Relaxed structures from a DFT study of a Ge dangling bond (backed by two Ge and one O) near the interface of GeO2 on Ge(001)

They can include metastable forms and reference structures, such as a clean host or a free molecule. Learned potentials proposed many of the starting structures, and made any amorphous part.

A reaction's end (Ge124H7O63, charge +1), relaxed in r2SCAN:
194
Lattice="11.3532 0 0 0 11.3532 0 0.4811 -0.3806 28.5721" pbc="T T T"
O 5.007 4.799 0.104
H 4.328 9.279 0.057
O 5.745 0.593 0.583
O 3.148 2.818 0.819
O 8.566 8.222 0.786
H 11.129 5.416 1.007
Ge 7.182 1.367 1.311
Ge 2.014 7.438 1.302
Ge 9.746 9.47 1.31
Ge 1.959 1.641 1.44
Ge 4.268 4.017 1.51
Ge 10.169 4.352 1.534
Ge 3.852 9.165 1.487
Ge 7.444 7.105 1.662
Ge 8.586 11.187 2.639
Ge 2.936 5.628 2.742
Ge 0.18 8.399 2.662
Ge 3.047 11.175 2.704
Ge 0.172 2.743 2.752
Ge 5.903 2.787 2.835
Ge 5.727 8.352 2.854
Ge 8.738 5.593 3.029
Ge 10.062 1.255 4.079
Ge 1.519 9.876 4.147
Ge 4.486 1.248 4.156
Ge 1.549 4.189 4.187
Ge 7.183 9.854 4.166
Ge 7.257 4.163 4.314
Ge 4.393 6.9 4.269
Ge 10.214 7.042 4.266
Ge 3.021 2.72 5.525
Ge 8.709 2.683 5.593
Ge 2.962 8.416 5.571
Ge 8.677 8.455 5.562
Ge 0.11 11.253 5.581
Ge 5.813 5.542 5.704
Ge 0.203 5.577 5.677
Ge 5.854 11.25 5.653
Ge 1.573 1.326 6.956
Ge 7.291 1.302 7.049
Ge 10.108 4.13 7.02
Ge 7.275 7.02 7
Ge 4.404 9.813 7.006
Ge 10.072 9.84 7.034
Ge 4.399 4.095 7.055
Ge 1.612 6.995 7.064
Ge 2.984 -0.098 8.38
Ge 0.19 2.726 8.426
Ge 5.856 2.709 8.448
Ge 8.676 5.576 8.396
Ge 0.154 8.406 8.433
Ge 5.849 8.413 8.427
Ge 8.688 -0.105 8.482
Ge 3.018 5.557 8.47
Ge 4.405 1.291 9.827
Ge 7.275 4.169 9.824
Ge 10.085 6.971 9.841
Ge 1.599 9.829 9.815
Ge 10.139 1.315 9.866
Ge 1.589 4.129 9.879
Ge 4.462 6.981 9.861
Ge 7.251 9.824 9.877
Ge 8.717 2.781 11.228
Ge 3.035 8.434 11.235
Ge 0.21 -0.131 11.256
Ge 5.797 -0.111 11.26
Ge 3.036 2.707 11.284
Ge 5.862 5.547 11.271
Ge 11.501 5.556 11.259
Ge 8.682 8.393 11.274
Ge 7.226 1.386 12.564
Ge 1.602 7.001 12.598
Ge 1.637 1.249 12.699
Ge 4.446 4.142 12.709
Ge 10.113 4.15 12.724
Ge 7.262 6.961 12.691
Ge 4.403 9.837 12.737
Ge 10.139 9.815 12.662
Ge 8.651 -0.032 13.891
Ge 2.973 5.586 14.035
Ge 5.884 2.725 14.126
Ge 11.581 2.673 14.061
Ge 8.686 5.59 14.136
Ge 0.242 8.373 14.08
Ge 5.838 8.398 14.094
Ge 3.032 -0.113 14.251
Ge 7.351 9.854 15.325
Ge 10.096 1.242 15.38
Ge 1.65 4.101 15.454
Ge 4.358 6.974 15.512
Ge 10.196 6.955 15.513
Ge 4.553 1.275 15.636
Ge 7.305 4.143 15.569
Ge 1.557 9.762 15.681
Ge 9.203 8.912 16.573
Ge 10.91 10.747 16.729
Ge 9.006 2.888 16.806
Ge 11.383 5.27 16.83
Ge 6.069 -0.196 16.889
Ge 3.353 3.038 16.891
Ge 5.677 5.445 16.862
Ge 3.12 8.44 17.098
O 10.161 4.101 17.352
O 4.441 4.324 17.507
H 6.95 0.642 17.817
H 0.637 5.725 18.14
O 6.334 6.499 18.142
O 8.475 8.727 18.192
O 10.838 0.136 18.356
O 8.494 2.187 18.356
O 2.559 2.431 18.355
Ge 4.755 9.746 18.398
O 2.227 7.35 18.929
H 2.643 6.511 19.185
O 3.917 11.053 19.24
O 6.708 3.93 19.525
O 10.71 7.37 19.493
O 1.096 9.636 19.618
Ge 6.355 7.22 19.741
Ge 9.223 8.319 19.711
O 5.533 8.765 19.655
Ge 8.225 3.065 19.836
Ge 11.098 10.743 19.902
Ge 2.587 2.944 20.023
Ge 0.921 7.963 20.038
O 9.581 4.085 20.227
O 3.774 4.22 20.239
O 1.068 3.727 20.346
O 7.949 7.417 20.471
O 9.753 9.785 20.523
Ge 5.452 4.413 20.675
Ge 3.962 0.213 20.904
O 5.56 6.145 20.882
O 11.584 0.637 20.974
O 2.887 1.576 21.057
O 8.009 1.948 21.157
O 5.6 0.685 21.287
Ge 10.959 3.897 21.289
O 1.248 7.673 21.708
O 3.491 10.204 21.876
Ge 6.531 1.919 22.097
O 5.802 3.518 22.134
O 10.998 5.425 22.084
O 10.705 2.709 22.528
Ge 11.266 1.061 22.643
O 5.668 8.39 22.606
Ge 0.416 6.703 22.94
O 10.066 -0.026 23.233
Ge 4.403 9.49 23.184
O 3.378 2.868 23.608
O 1.315 0.964 23.676
O 6.929 1.551 23.735
O 10.402 7.534 23.676
O 7.68 6.412 23.765
Ge 6.102 7.188 23.835
H 3.914 3.555 24.025
O 4.663 6.149 24.026
O 1.696 6.229 24.028
O 3.206 8.627 24.119
O 5.005 10.842 24.113
Ge 6.538 0.11 24.64
Ge 2.096 2.231 24.601
Ge 3.191 6.955 24.631
O 7.907 10.377 24.592
Ge 9.203 6.707 24.684
Ge 9.512 -0.276 24.884
O 0.936 3.503 24.874
O 10.045 5.232 25.114
O 6.025 8.272 25.22
O 10.432 9.77 25.566
H 9.502 0.987 25.72
O 2.807 1.522 26.029
Ge 11.237 4.296 26.003
O 8.714 7.615 26.105
O 6.394 0.677 26.288
O 3.112 6.767 26.365
O 1.663 10.207 26.446
Ge 7.071 8.025 26.589
O 10.378 2.999 26.819
O 11.795 7.727 26.898
Ge 11.504 9.447 26.882
Ge 2.638 0.145 27.076
O 0.885 5.099 27.202
O 6.351 6.617 27.318
O 4.176 10.745 27.445
Ge 1.72 6.641 27.457
O 6.911 9.48 27.542
O 8.12 4.374 27.643
Ge 5.912 10.946 27.56
Ge 9.333 3.227 28.222
Ge 6.936 5.405 28.45
O 10.803 9.916 28.419
O 1.766 0.634 28.51
O 8.566 1.659 28.51

A reaction's end (Ge124H7O63, charge +1), relaxed in r2SCAN:
194
Lattice="11.3532 0 0 0 11.3532 0 0.4811 -0.3806 28.5721" pbc="T T T"
O 5.005 4.827 0.106
H 4.351 9.283 0.057
O 5.783 0.567 0.582
O 3.156 2.829 0.82
O 8.574 8.233 0.785
H 11.139 5.431 1.014
Ge 7.205 1.368 1.306
Ge 2.032 7.436 1.28
Ge 9.76 9.473 1.31
Ge 1.964 1.652 1.438
Ge 4.277 4.028 1.509
Ge 10.176 4.361 1.522
Ge 3.861 9.171 1.482
Ge 7.448 7.114 1.65
Ge 0.193 8.397 2.649
Ge 8.6 11.192 2.643
Ge 0.175 2.755 2.75
Ge 2.943 5.637 2.742
Ge 3.05 11.182 2.699
Ge 5.912 2.79 2.824
Ge 5.733 8.358 2.852
Ge 8.739 5.599 3.018
Ge 10.065 1.269 4.08
Ge 1.518 9.883 4.141
Ge 4.485 1.26 4.151
Ge 1.547 4.204 4.186
Ge 7.183 9.866 4.163
Ge 7.255 4.174 4.308
Ge 4.393 6.913 4.271
Ge 10.213 7.051 4.258
Ge 3.017 2.732 5.524
Ge 8.704 2.696 5.592
Ge 2.957 8.429 5.571
Ge 8.674 8.465 5.559
Ge 0.108 11.262 5.58
Ge 0.197 5.591 5.677
Ge 5.809 5.551 5.704
Ge 5.85 11.262 5.651
Ge 1.564 1.342 6.958
Ge 7.28 1.318 7.049
Ge 10.097 4.148 7.02
Ge 7.266 7.037 7
Ge 4.395 9.83 7.008
Ge 10.061 9.856 7.035
Ge 4.39 4.11 7.057
Ge 1.602 7.015 7.066
Ge 2.973 -0.08 8.385
Ge 0.176 2.745 8.426
Ge 8.665 5.594 8.397
Ge 5.835 8.429 8.431
Ge 11.492 8.423 8.438
Ge 8.671 -0.09 8.483
Ge 5.841 2.721 8.453
Ge 3.004 5.574 8.472
Ge 4.387 1.308 9.838
Ge 7.256 4.192 9.823
Ge 10.065 6.995 9.847
Ge 1.582 9.851 9.821
Ge 10.117 1.338 9.867
Ge 1.571 4.152 9.881
Ge 4.441 7.003 9.87
Ge 7.229 9.845 9.885
Ge 8.686 2.801 11.23
Ge 3.013 8.456 11.249
Ge 5.766 -0.102 11.278
Ge 11.541 -0.102 11.256
Ge 3.012 2.734 11.289
Ge 5.843 5.563 11.278
Ge 11.486 5.584 11.264
Ge 8.657 8.412 11.283
Ge 7.188 1.414 12.569
Ge 1.576 7.026 12.621
Ge 1.625 1.27 12.704
Ge 4.42 4.166 12.72
Ge 10.091 4.178 12.717
Ge 7.217 7 12.704
Ge 10.115 9.843 12.659
Ge 4.373 9.851 12.766
Ge 8.617 -0.009 13.878
Ge 5.833 2.735 14.147
Ge 11.539 2.69 14.058
Ge 2.979 5.638 14.058
Ge 8.639 5.593 14.132
Ge 5.773 8.386 14.144
Ge 11.589 8.438 14.094
Ge 2.978 -0.101 14.275
Ge 7.285 9.904 15.302
Ge 10.058 1.261 15.376
Ge 1.71 4.07 15.442
Ge 10.078 7.1 15.488
Ge 7.232 4.187 15.573
Ge 4.27 7.034 15.615
Ge 4.513 1.267 15.663
Ge 1.548 9.79 15.731
Ge 11.262 5.256 16.556
Ge 9.126 9.043 16.599
Ge 8.917 2.888 16.772
Ge 10.902 10.802 16.75
Ge 5.623 5.479 16.897
Ge 5.996 11.123 16.918
Ge 3.353 3.015 16.98
O 10.102 4.158 17.233
Ge 2.925 8.382 17.271
O 4.477 4.272 17.545
H 6.877 0.608 17.843
O 6.361 6.456 18.186
O 8.375 8.839 18.196
O 8.488 2.173 18.327
O 10.819 0.17 18.381
O 2.467 2.518 18.428
H 1.031 5.468 18.439
Ge 4.676 9.7 18.401
O 2.006 7.352 18.487
H 0.592 4.908 18.706
O 3.95 11.081 19.241
O 10.65 7.439 19.267
O 6.811 3.945 19.579
O 1.112 9.677 19.617
Ge 9.194 8.367 19.666
O 5.491 8.739 19.66
Ge 8.292 3.019 19.839
Ge 6.343 7.216 19.77
Ge 0.925 7.945 19.762
Ge 11.109 10.755 19.919
Ge 2.643 2.939 20.124
O 9.745 3.933 20.137
O 3.905 4.125 20.279
O 7.957 7.441 20.453
O 9.759 9.791 20.521
O 1.188 3.747 20.614
Ge 5.552 4.394 20.739
Ge 4.008 0.198 20.914
O 11.564 0.666 20.991
O 5.634 6.125 20.952
O 2.9 1.525 21.096
O 8.077 1.897 21.152
O 5.643 0.685 21.293
Ge 10.978 3.846 21.38
O 1.214 7.521 21.428
O 3.534 10.184 21.87
Ge 6.608 1.884 22.111
O 10.855 5.388 22.136
O 5.924 3.5 22.193
O 10.658 2.671 22.613
O 5.708 8.389 22.578
Ge 11.26 1.033 22.675
Ge 0.415 6.707 22.783
O 10.084 -0.089 23.244
Ge 4.442 9.472 23.177
O 3.409 2.842 23.604
O 10.45 7.56 23.605
O 1.315 0.955 23.703
O 7.024 1.489 23.736
O 7.718 6.407 23.709
Ge 6.129 7.159 23.785
O 1.717 6.243 23.856
H 3.937 3.539 24.013
O 4.683 6.126 23.96
O 3.234 8.612 24.096
O 5.038 10.825 24.113
Ge 3.193 6.923 24.542
Ge 6.574 0.072 24.649
Ge 2.115 2.23 24.599
Ge 9.249 6.724 24.613
O 7.93 10.32 24.628
Ge 9.533 -0.318 24.898
O 0.985 3.532 24.867
O 10.065 5.252 25.102
O 6.032 8.232 25.18
O 10.474 9.745 25.573
H 9.518 0.953 25.721
O 2.821 1.526 26.032
Ge 11.248 4.302 25.979
O 8.739 7.62 26.041
O 6.418 0.665 26.286
O 3.09 6.691 26.272
Ge 7.097 8.013 26.537
O 1.699 10.196 26.462
O 10.381 3.002 26.786
O 0.466 7.72 26.915
Ge 11.539 9.438 26.894
Ge 2.658 0.151 27.08
O 0.874 5.09 27.208
O 6.385 6.609 27.285
Ge 1.746 6.616 27.423
O 6.916 9.456 27.51
O 4.196 10.759 27.464
O 8.119 4.356 27.643
Ge 5.935 10.932 27.557
Ge 9.353 3.225 28.202
Ge 6.947 5.41 28.435
O 10.826 9.918 28.424
O 1.776 0.646 28.507
O 8.597 1.653 28.508

A reaction's end (Ge124H7O63, charge +1), relaxed in r2SCAN:
194
Lattice="11.3532 0 0 0 11.3532 0 0.4811 -0.3806 28.5721" pbc="T T T"
O 5.03 4.805 0.09
H 4.38 9.253 0.062
O 5.788 0.533 0.598
O 3.173 2.818 0.806
O 8.576 8.221 0.771
H 11.152 5.409 1.006
Ge 7.208 1.361 1.31
Ge 2.031 7.438 1.295
Ge 9.755 9.476 1.281
Ge 1.982 1.644 1.435
Ge 4.29 4.021 1.498
Ge 10.192 4.343 1.529
Ge 3.877 9.16 1.486
Ge 7.458 7.106 1.655
Ge 0.194 8.409 2.645
Ge 8.614 11.189 2.639
Ge 2.957 5.628 2.738
Ge 3.069 11.174 2.699
Ge 0.196 2.741 2.755
Ge 5.922 2.787 2.827
Ge 5.746 8.349 2.861
Ge 8.754 5.59 3.018
Ge 10.086 1.255 4.085
Ge 1.536 9.878 4.143
Ge 4.504 1.251 4.155
Ge 1.57 4.192 4.188
Ge 7.204 9.856 4.166
Ge 7.275 4.162 4.312
Ge 4.409 6.898 4.275
Ge 10.229 7.045 4.255
Ge 3.04 2.722 5.529
Ge 8.728 2.685 5.599
Ge 2.976 8.418 5.576
Ge 8.695 8.455 5.564
Ge 0.131 11.253 5.589
Ge 5.831 5.54 5.709
Ge 0.221 5.584 5.675
Ge 5.873 11.253 5.655
Ge 1.592 1.332 6.964
Ge 10.129 4.136 7.027
Ge 7.292 7.024 7.006
Ge 4.422 9.819 7.013
Ge 10.087 9.84 7.041
Ge 7.306 1.305 7.057
Ge 4.416 4.096 7.064
Ge 1.625 7 7.071
Ge 3.002 -0.091 8.392
Ge 0.212 2.732 8.44
Ge 8.696 5.582 8.404
Ge 0.166 8.409 8.447
Ge 5.865 8.418 8.439
Ge 8.702 -0.103 8.491
Ge 5.869 2.709 8.462
Ge 3.033 5.561 8.478
Ge 4.417 1.295 9.85
Ge 7.293 4.175 9.828
Ge 1.614 9.836 9.824
Ge 10.157 1.315 9.876
Ge 1.611 4.139 9.901
Ge 4.474 6.986 9.873
Ge 10.095 6.98 9.863
Ge 7.264 9.831 9.897
Ge 8.734 2.786 11.23
Ge 3.047 8.443 11.246
Ge 0.225 -0.132 11.274
Ge 5.8 -0.115 11.288
Ge 3.056 2.719 11.318
Ge 5.885 5.554 11.28
Ge 11.52 5.57 11.279
Ge 8.69 8.4 11.305
Ge 7.246 1.392 12.566
Ge 1.616 7.022 12.625
Ge 1.651 1.25 12.717
Ge 4.489 4.155 12.74
Ge 10.126 4.156 12.729
Ge 7.252 6.978 12.724
Ge 10.163 9.81 12.697
Ge 4.407 9.829 12.769
Ge 8.655 -0.032 13.897
Ge 3.018 5.625 14.046
Ge 11.581 2.675 14.072
Ge 8.703 5.604 14.14
Ge 0.267 8.383 14.145
Ge 5.944 2.734 14.158
Ge 5.803 8.37 14.16
Ge 3.016 -0.126 14.273
Ge 7.353 9.851 15.322
Ge 10.081 1.253 15.397
Ge 1.667 4.136 15.412
Ge 4.589 1.252 15.608
Ge 7.351 4.188 15.621
Ge 10.19 6.945 15.559
Ge 4.285 7.017 15.631
Ge 1.579 9.78 15.758
Ge 9.194 8.923 16.597
Ge 10.899 10.768 16.747
Ge 3.39 3.044 16.791
Ge 6.076 -0.214 16.901
Ge 9.072 2.921 16.876
Ge 11.441 5.276 16.859
Ge 5.658 5.452 16.886
Ge 2.966 8.4 17.318
O 10.412 3.935 17.492
O 4.489 4.247 17.531
H 6.956 0.637 17.816
H 0.747 5.755 18.138
O 2.5 2.431 18.237
O 6.401 6.418 18.19
O 8.427 8.756 18.202
O 10.736 0.206 18.359
O 8.511 2.24 18.431
Ge 4.733 9.735 18.37
O 2.14 7.505 18.699
H 0.388 3.261 19.152
O 3.959 11.086 19.235
O 10.71 7.488 19.461
O 6.563 3.866 19.555
O 5.546 8.775 19.638
Ge 6.337 7.222 19.743
Ge 9.191 8.358 19.719
O 1.048 9.83 19.676
Ge 2.618 2.836 19.904
Ge 8.111 3.09 19.883
Ge 0.976 8.094 19.881
Ge 10.978 10.825 19.919
O 0.806 3.398 20.03
O 3.642 4.166 20.323
O 9.426 4.2 20.313
O 7.937 7.412 20.478
O 9.647 9.849 20.535
Ge 5.346 4.431 20.709
Ge 3.938 0.195 20.901
O 5.498 6.153 20.878
O 11.33 0.785 20.981
O 2.749 1.498 20.983
O 7.961 2.024 21.249
O 5.524 0.795 21.307
Ge 10.837 3.942 21.28
O 1.254 7.848 21.596
O 11.583 5.398 21.723
O 3.491 10.201 21.887
Ge 6.461 1.983 22.167
O 5.734 3.587 22.192
O 10.726 2.847 22.595
O 5.664 8.382 22.58
Ge 11.157 1.137 22.679
Ge 0.49 6.778 22.761
Ge 4.418 9.485 23.186
O 9.909 0.144 23.307
O 10.312 7.376 23.395
O 3.363 2.765 23.546
O 1.224 0.971 23.674
O 7.642 6.34 23.707
O 6.878 1.593 23.792
Ge 6.08 7.15 23.79
H 3.891 3.489 23.908
O 4.623 6.138 23.976
O 1.651 6.333 23.981
O 3.227 8.649 24.145
O 5.013 10.847 24.102
Ge 2.086 2.198 24.589
Ge 9.193 6.651 24.572
Ge 3.174 6.966 24.61
O 7.881 10.382 24.643
Ge 6.52 0.128 24.674
O 1.014 3.537 24.889
Ge 9.483 -0.281 24.963
O 10.069 5.2 25.02
O 6.026 8.23 25.178
O 10.502 9.751 25.463
H 9.481 0.896 25.912
O 2.817 1.466 25.99
Ge 11.243 4.295 25.977
O 8.744 7.619 25.969
O 6.369 0.684 26.321
O 3.095 6.719 26.334
Ge 7.107 8.007 26.523
O 1.683 10.174 26.461
O 10.378 2.992 26.777
Ge 11.505 9.427 26.846
O 11.792 7.711 26.873
Ge 2.652 0.119 27.08
O 0.844 5.105 27.204
O 6.418 6.593 27.265
Ge 1.716 6.631 27.449
O 6.943 9.458 27.484
O 4.187 10.72 27.463
O 8.155 4.371 27.638
Ge 5.926 10.912 27.575
Ge 9.362 3.215 28.21
Ge 6.966 5.402 28.437
O 10.753 9.911 28.354
O 1.782 0.642 28.501
O 8.577 1.653 28.496

A reaction's end (Ge124H7O63, charge +1), relaxed in r2SCAN:
194
Lattice="11.3532 0 0 0 11.3532 0 0.4811 -0.3806 28.5721" pbc="T T T"
O 5.023 4.801 0.087
H 4.379 9.253 0.062
O 5.786 0.552 0.588
O 3.163 2.817 0.804
O 8.57 8.213 0.768
H 11.146 5.416 1.024
Ge 7.206 1.365 1.31
Ge 2.029 7.443 1.286
Ge 9.754 9.466 1.272
Ge 1.973 1.642 1.431
Ge 4.282 4.018 1.496
Ge 10.185 4.346 1.534
Ge 3.875 9.163 1.484
Ge 7.451 7.103 1.659
Ge 0.188 8.404 2.641
Ge 8.61 11.184 2.63
Ge 2.947 5.627 2.732
Ge 3.06 11.175 2.697
Ge 0.187 2.739 2.754
Ge 5.913 2.786 2.827
Ge 5.739 8.348 2.862
Ge 8.744 5.588 3.023
Ge 10.075 1.252 4.081
Ge 1.526 9.876 4.139
Ge 4.494 1.25 4.153
Ge 1.56 4.192 4.185
Ge 7.198 9.856 4.163
Ge 7.262 4.162 4.313
Ge 4.397 6.897 4.272
Ge 10.221 7.044 4.255
Ge 3.029 2.721 5.528
Ge 8.714 2.683 5.594
Ge 2.964 8.417 5.572
Ge 8.686 8.454 5.563
Ge 0.12 11.25 5.585
Ge 5.817 5.539 5.709
Ge 0.209 5.582 5.674
Ge 5.863 11.252 5.652
Ge 1.578 1.33 6.962
Ge 10.111 4.136 7.021
Ge 7.279 7.023 7.003
Ge 4.409 9.818 7.008
Ge 10.076 9.841 7.041
Ge 7.294 1.305 7.055
Ge 4.402 4.095 7.064
Ge 1.612 7.001 7.07
Ge 2.987 -0.095 8.389
Ge 0.193 2.733 8.431
Ge 8.678 5.579 8.404
Ge 0.153 8.408 8.447
Ge 5.851 8.417 8.433
Ge 8.688 -0.103 8.488
Ge 5.856 2.709 8.461
Ge 3.017 5.561 8.477
Ge 4.401 1.294 9.844
Ge 7.274 4.174 9.836
Ge 1.6 9.834 9.829
Ge 10.14 1.32 9.87
Ge 1.587 4.14 9.892
Ge 4.46 6.986 9.869
Ge 10.078 6.979 9.859
Ge 7.247 9.83 9.89
Ge 8.719 2.784 11.236
Ge 0.208 -0.122 11.268
Ge 5.785 -0.117 11.281
Ge 3.028 2.717 11.301
Ge 5.858 5.553 11.286
Ge 11.501 5.57 11.278
Ge 3.035 8.437 11.251
Ge 8.67 8.398 11.298
Ge 7.222 1.389 12.565
Ge 1.602 7.014 12.629
Ge 1.634 1.256 12.717
Ge 4.438 4.155 12.73
Ge 10.111 4.159 12.735
Ge 7.235 6.977 12.72
Ge 10.139 9.823 12.678
Ge 4.394 9.831 12.769
Ge 8.634 -0.034 13.9
Ge 5.886 2.731 14.127
Ge 11.576 2.685 14.08
Ge 2.97 5.599 14.076
Ge 8.677 5.602 14.14
Ge 0.253 8.407 14.114
Ge 5.79 8.373 14.16
Ge 3.008 -0.116 14.272
Ge 7.332 9.854 15.339
Ge 10.067 1.264 15.382
Ge 1.646 4.106 15.488
Ge 10.199 6.959 15.513
Ge 4.557 1.27 15.619
Ge 7.282 4.171 15.571
Ge 4.275 7.002 15.619
Ge 1.566 9.788 15.747
Ge 9.217 8.93 16.555
Ge 10.889 10.785 16.739
Ge 8.98 2.915 16.809
Ge 6.047 -0.204 16.905
Ge 3.374 3.02 16.888
Ge 11.374 5.28 16.856
Ge 5.643 5.445 16.883
Ge 2.97 8.4 17.285
O 10.139 4.118 17.376
O 4.483 4.261 17.549
H 6.925 0.634 17.833
H 0.603 5.76 18.173
O 6.4 6.429 18.177
O 8.526 8.718 18.206
O 2.62 2.339 18.341
O 10.666 0.177 18.368
O 8.478 2.198 18.362
Ge 4.722 9.726 18.374
O 2.13 7.499 18.709
O 3.905 11.023 19.259
O 6.654 3.886 19.551
O 5.548 8.753 19.633
Ge 6.298 7.183 19.748
O 0.967 9.807 19.657
Ge 8.184 3.054 19.841
O 10.691 7.41 19.772
Ge 9.096 8.424 19.793
Ge 10.944 10.871 19.941
Ge 2.57 2.867 19.997
Ge 1.116 8.121 19.971
O 0.997 3.593 20.196
O 9.512 4.122 20.248
O 3.738 4.123 20.327
H 10.652 6.607 20.385
O 7.901 7.415 20.513
O 9.645 9.859 20.6
Ge 5.412 4.375 20.708
Ge 3.942 0.19 20.912
O 5.531 6.11 20.905
O 11.343 0.805 21.002
O 2.782 1.487 21.045
O 8.011 1.941 21.177
Ge 10.969 3.924 21.19
O 5.564 0.714 21.294
O 11.15 5.618 21.651
O 1.351 7.81 21.657
O 3.496 10.169 21.884
Ge 6.528 1.913 22.118
O 5.828 3.524 22.18
O 10.788 2.928 22.597
O 5.683 8.362 22.582
Ge 11.176 1.215 22.701
Ge 0.497 6.755 22.809
Ge 4.414 9.447 23.181
O 9.918 0.223 23.323
O 10.426 7.486 23.538
O 3.397 2.795 23.569
O 1.242 0.994 23.689
O 7.721 6.392 23.707
O 6.919 1.521 23.75
Ge 6.131 7.149 23.796
O 1.735 6.174 23.879
H 3.977 3.452 23.971
O 4.701 6.097 23.985
O 3.226 8.566 24.113
O 5.008 10.794 24.121
Ge 2.122 2.208 24.602
Ge 9.248 6.691 24.616
Ge 3.214 6.88 24.576
O 7.909 10.351 24.628
Ge 6.531 0.08 24.651
O 1.044 3.535 24.932
Ge 9.486 -0.257 24.962
O 10.119 5.224 25.014
O 6.058 8.226 25.183
O 10.524 9.788 25.453
H 9.437 0.899 25.935
O 2.856 1.467 25.997
Ge 11.254 4.29 25.994
O 8.77 7.621 26.027
O 6.383 0.661 26.293
O 3.091 6.635 26.296
Ge 7.12 8.008 26.545
O 1.708 10.173 26.454
O 10.367 2.994 26.776
O 0.475 7.711 26.799
Ge 11.526 9.427 26.825
Ge 2.667 0.121 27.081
O 0.822 5.11 27.239
O 6.413 6.597 27.274
Ge 1.724 6.626 27.431
O 6.948 9.459 27.501
O 4.198 10.72 27.473
O 8.15 4.375 27.637
Ge 5.935 10.917 27.567
Ge 9.357 3.221 28.212
O 10.776 9.879 28.344
Ge 6.958 5.4 28.442
O 1.78 0.639 28.495
O 8.579 1.658 28.499
